Relaxed structures: Fm-3m Co2MnSi(111) on Pm-3m LaSn3(111)

3 cells of Co2MnSi(111) on 1 of LaSn3(111), with [11-2] along [10-1]; the film is strained by −0.9% and −0.9% in the plane and +1.0% along its normal. The learned potential PET-MAD placed the film on the substrate, for up to three pairs of terminations. DFT then relaxed up to 6 Å on each side of the interface, with the rest of the substrate held and the rest of the film rigid, and the same atoms of each slab alone.

The interface (24 Co, 5 La, 12 Mn, 12 Si and 15 Sn atoms), relaxed in r2SCAN+rVV10:
68
Lattice="6.7616 0 0 -3.3808 5.8557 0 0 0 38.4" pbc="T T F"
Sn 1.843 1.067 6.541
Sn 4.906 1.071 6.549
Sn 3.379 3.719 6.549
La -0.003 3.905 6.725
Sn 3.375 0.086 9.267
Sn 1.748 2.891 9.275
Sn 5 2.891 9.269
La 6.753 0 9.357
Sn 0 1.952 12.026
La 3.381 1.952 12.026
Sn -1.69 4.88 12.026
Sn 1.69 4.88 12.026
Sn 5.132 0.95 14.703
Sn 3.385 3.98 14.687
Sn 1.613 0.905 14.801
La 0.057 3.905 14.77
Sn 4.708 2.829 17.139
La 3.244 5.762 17.543
Sn 3.253 0.553 18.186
Sn 0.741 3.117 18.179
Mn 4.714 3.035 19.845
Mn 1.354 1.04 19.986
Mn 1.431 4.98 19.981
Co 3.628 1.036 20.811
Co 0.252 3.005 20.78
Co 3.635 4.96 20.83
Si 5.884 1.052 21.469
Si 2.514 3.002 21.483
Si -0.881 4.946 21.488
Co 4.764 2.992 22.326
Co 1.378 1.05 22.373
Co 1.381 4.95 22.373
Mn 3.635 1.05 23.17
Mn 0.247 3 23.161
Mn 3.639 4.942 23.177
Co 5.889 1.042 23.959
Co 2.502 2.995 23.964
Co -0.873 4.949 23.967
Si 1.379 1.043 24.776
Si 4.761 2.993 24.76
Si 1.381 4.947 24.775
Co 3.633 1.042 25.575
Co 0.253 2.994 25.575
Co 3.633 4.946 25.575
Mn 5.887 1.042 26.387
Mn 2.506 2.994 26.387
Mn -0.874 4.946 26.387
Co 1.379 1.042 27.2
Co 4.76 2.994 27.2
Co 1.379 4.946 27.2
Si 3.633 1.042 28.012
Si 0.253 2.994 28.012
Si 3.633 4.946 28.012
Co 5.887 1.042 28.825
Co 2.506 2.994 28.825
Co -0.874 4.946 28.825
Mn 1.379 1.042 29.638
Mn 4.76 2.994 29.638
Mn 1.379 4.946 29.638
Co 3.633 1.042 30.451
Co 0.253 2.994 30.451
Co 3.633 4.946 30.451
Si 5.887 1.042 31.263
Si 2.506 2.994 31.263
Si -0.874 4.946 31.263
Co 1.379 1.042 32.076
Co 4.76 2.994 32.076
Co 1.379 4.946 32.076

The interface (24 Co, 5 La, 12 Mn, 12 Si and 15 Sn atoms), relaxed in r2SCAN+rVV10:
68
Lattice="6.7616 0 0 -3.3808 5.8557 0 0 0 38.4" pbc="T T F"
Sn 1.843 1.067 6.646
Sn 4.906 1.071 6.654
Sn 3.379 3.719 6.654
La -0.003 3.905 6.83
Sn 3.375 0.086 9.372
Sn 1.748 2.891 9.38
Sn 5 2.891 9.374
La 6.753 0 9.462
Sn 0 1.952 12.131
La 3.381 1.952 12.131
Sn -1.69 4.88 12.131
Sn 1.69 4.88 12.131
Sn 1.523 0.932 14.784
Sn 5.186 0.951 14.845
La 0.029 3.913 14.78
Sn 3.409 4.037 14.981
Sn 3.279 0.334 17.162
La 0.085 0.247 17.953
Sn 4.257 2.511 18.708
Sn 0.869 3.921 18.681
Co 3.055 0.287 19.737
Co -0.339 2.183 19.954
Co 3.036 4.238 19.974
Mn 5.256 0.284 20.617
Mn 1.935 2.194 20.574
Mn -1.442 4.238 20.567
Co 0.777 0.285 21.398
Co 4.178 2.251 21.446
Co 0.796 4.177 21.438
Si 3.034 0.286 22.189
Si -0.332 2.235 22.253
Si 3.05 4.193 22.265
Co 5.289 0.288 23.033
Co 1.922 2.234 23.021
Co -1.457 4.195 23.018
Mn 0.793 0.287 23.829
Mn 4.172 2.241 23.844
Mn 0.791 4.189 23.841
Co 3.044 0.287 24.641
Co -0.335 2.238 24.649
Co 3.045 4.193 24.652
Si 5.299 0.288 25.448
Si 1.918 2.24 25.448
Si -1.463 4.192 25.448
Co 0.791 0.288 26.261
Co 4.172 2.24 26.261
Co 0.791 4.192 26.261
Mn 3.045 0.288 27.073
Mn -0.336 2.24 27.073
Mn 3.045 4.192 27.073
Co 5.299 0.288 27.886
Co 1.918 2.24 27.886
Co -1.463 4.192 27.886
Si 0.791 0.288 28.699
Si 4.172 2.24 28.699
Si 0.791 4.192 28.699
Co 3.045 0.288 29.512
Co -0.336 2.24 29.512
Co 3.045 4.192 29.512
Mn 5.299 0.288 30.324
Mn 1.918 2.24 30.324
Mn -1.463 4.192 30.324
Co 0.791 0.288 31.137
Co 4.172 2.24 31.137
Co 0.791 4.192 31.137
Si 3.045 0.288 31.95
Si -0.336 2.24 31.95
Si 3.045 4.192 31.95

The strained slab of Fm-3m Co2MnSi(111) alone (24 Co, 12 Mn and 12 Si atoms), relaxed in r2SCAN+rVV10:
48
Lattice="6.7616 0 0 -3.3808 5.8557 0 0 0 25.6" pbc="T T F"
Co -0.388 1.843 6.801
Co 2.993 3.795 6.801
Co -0.388 5.747 6.801
Mn 1.865 1.843 7.59
Mn -1.515 3.795 7.59
Mn 1.865 5.747 7.59
Co 4.119 1.843 8.359
Co 0.738 3.795 8.359
Co -2.642 5.747 8.359
Si -0.388 1.844 9.151
Si 2.993 3.796 9.151
Si -0.388 5.747 9.151
Co 1.866 1.844 9.997
Co -1.515 3.796 9.997
Co 1.866 5.748 9.997
Mn 4.12 1.844 10.776
Mn 0.739 3.796 10.776
Mn -2.642 5.748 10.776
Co -0.388 1.843 11.593
Co 2.993 3.795 11.593
Co -0.388 5.747 11.593
Si 1.866 1.844 12.394
Si -1.515 3.796 12.394
Si 1.866 5.748 12.394
Co 4.12 1.844 13.206
Co 0.739 3.796 13.206
Co -2.642 5.748 13.206
Mn -0.388 1.844 14.019
Mn 2.993 3.796 14.019
Mn -0.388 5.748 14.019
Co 1.866 1.844 14.832
Co -1.515 3.796 14.832
Co 1.866 5.748 14.832
Si 4.12 1.844 15.644
Si 0.739 3.796 15.644
Si -2.642 5.748 15.644
Co -0.388 1.844 16.457
Co 2.993 3.796 16.457
Co -0.388 5.748 16.457
Mn 1.866 1.844 17.27
Mn -1.515 3.796 17.27
Mn 1.866 5.748 17.27
Co 4.12 1.844 18.082
Co 0.739 3.796 18.082
Co -2.642 5.748 18.082
Si -0.388 1.844 18.895
Si 2.993 3.796 18.895
Si -0.388 5.748 18.895

The interface (24 Co, 5 La, 12 Mn, 12 Si and 15 Sn atoms), relaxed in r2SCAN+rVV10:
68
Lattice="6.7616 0 0 -3.3808 5.8557 0 0 0 40.32" pbc="T T F"
Sn 1.843 1.067 7.43
Sn 4.906 1.071 7.438
Sn 3.379 3.719 7.438
La -0.003 3.905 7.614
La 6.753 0 10.246
Sn 3.375 0.086 10.156
Sn 1.748 2.891 10.164
Sn 5 2.891 10.158
Sn 0 1.952 12.915
La 3.381 1.952 12.915
Sn -1.69 4.88 12.915
Sn 1.69 4.88 12.915
Sn 1.585 0.918 15.591
Sn 5.157 0.955 15.596
Sn 3.357 4.043 15.588
La -0.011 3.922 15.744
La 6.729 0.045 18.539
Sn 3.48 0.189 18.461
Sn 1.721 2.771 18.491
Sn 4.828 2.997 18.46
Si 2.214 0.038 20.745
Si -1.119 2.003 20.741
Si 2.233 3.988 20.748
Co 4.492 0.063 21.255
Co 1.114 2.005 21.253
Co -2.277 3.96 21.262
Mn -0.018 0.058 22.036
Mn -0.016 3.962 22.049
Mn 3.365 2.009 22.055
Co 2.237 0.058 23.001
Co -1.143 2.01 22.999
Co 2.237 3.961 23.002
Si 4.492 0.058 23.762
Si 1.11 2.008 23.762
Si -2.271 3.962 23.762
Co -0.017 0.057 24.537
Co 3.364 2.009 24.549
Co -0.016 3.961 24.547
Mn 2.236 0.057 25.392
Mn -1.143 2.009 25.391
Mn 2.237 3.962 25.393
Co 4.491 0.057 26.184
Co 1.111 2.009 26.184
Co -2.27 3.961 26.184
Si -0.016 0.057 26.997
Si 3.364 2.009 26.997
Si -0.016 3.961 26.997
Co 2.237 0.057 27.809
Co -1.143 2.009 27.809
Co 2.237 3.961 27.809
Mn 4.491 0.057 28.622
Mn 1.111 2.009 28.622
Mn -2.27 3.961 28.622
Co -0.016 0.057 29.435
Co 3.364 2.009 29.435
Co -0.016 3.961 29.435
Si 2.237 0.057 30.247
Si -1.143 2.009 30.247
Si 2.237 3.961 30.247
Co 4.491 0.057 31.06
Co 1.111 2.009 31.06
Co -2.27 3.961 31.06
Mn -0.016 0.057 31.873
Mn 3.364 2.009 31.873
Mn -0.016 3.961 31.873
Co 2.237 0.057 32.685
Co -1.143 2.009 32.685
Co 2.237 3.961 32.685

The strained slab of Fm-3m Co2MnSi(111) alone (24 Co, 12 Mn and 12 Si atoms), relaxed in r2SCAN+rVV10:
48
Lattice="6.7616 0 0 -3.3808 5.8557 0 0 0 25.6" pbc="T T F"
Si 2.27 0.082 6.945
Si -1.111 2.034 6.945
Si 2.27 3.986 6.945
Co 4.523 0.082 7.618
Co 1.143 2.034 7.618
Co -2.238 3.986 7.618
Mn 0.015 0.081 8.218
Mn 3.396 2.033 8.218
Mn 0.015 3.985 8.218
Co 2.269 0.08 9.223
Co -1.112 2.032 9.223
Co 2.269 3.984 9.223
Si 4.522 0.079 9.977
Si 1.141 2.031 9.977
Si -2.24 3.983 9.977
Co 0.014 0.078 10.755
Co 3.394 2.03 10.755
Co 0.014 3.982 10.755
Mn 2.266 0.076 11.605
Mn -1.115 2.028 11.605
Mn 2.266 3.98 11.605
Co 4.519 0.075 12.394
Co 1.139 2.027 12.394
Co -2.242 3.979 12.394
Si 0.012 0.075 13.206
Si 3.393 2.027 13.206
Si 0.012 3.979 13.206
Co 2.266 0.075 14.019
Co -1.115 2.027 14.019
Co 2.266 3.979 14.019
Mn 4.519 0.075 14.832
Mn 1.139 2.027 14.832
Mn -2.242 3.979 14.832
Co 0.012 0.075 15.644
Co 3.393 2.027 15.644
Co 0.012 3.979 15.644
Si 2.266 0.075 16.457
Si -1.115 2.027 16.457
Si 2.266 3.979 16.457
Co 4.519 0.075 17.27
Co 1.139 2.027 17.27
Co -2.242 3.979 17.27
Mn 0.012 0.075 18.082
Mn 3.393 2.027 18.082
Mn 0.012 3.979 18.082
Co 2.266 0.075 18.895
Co -1.115 2.027 18.895
Co 2.266 3.979 18.895
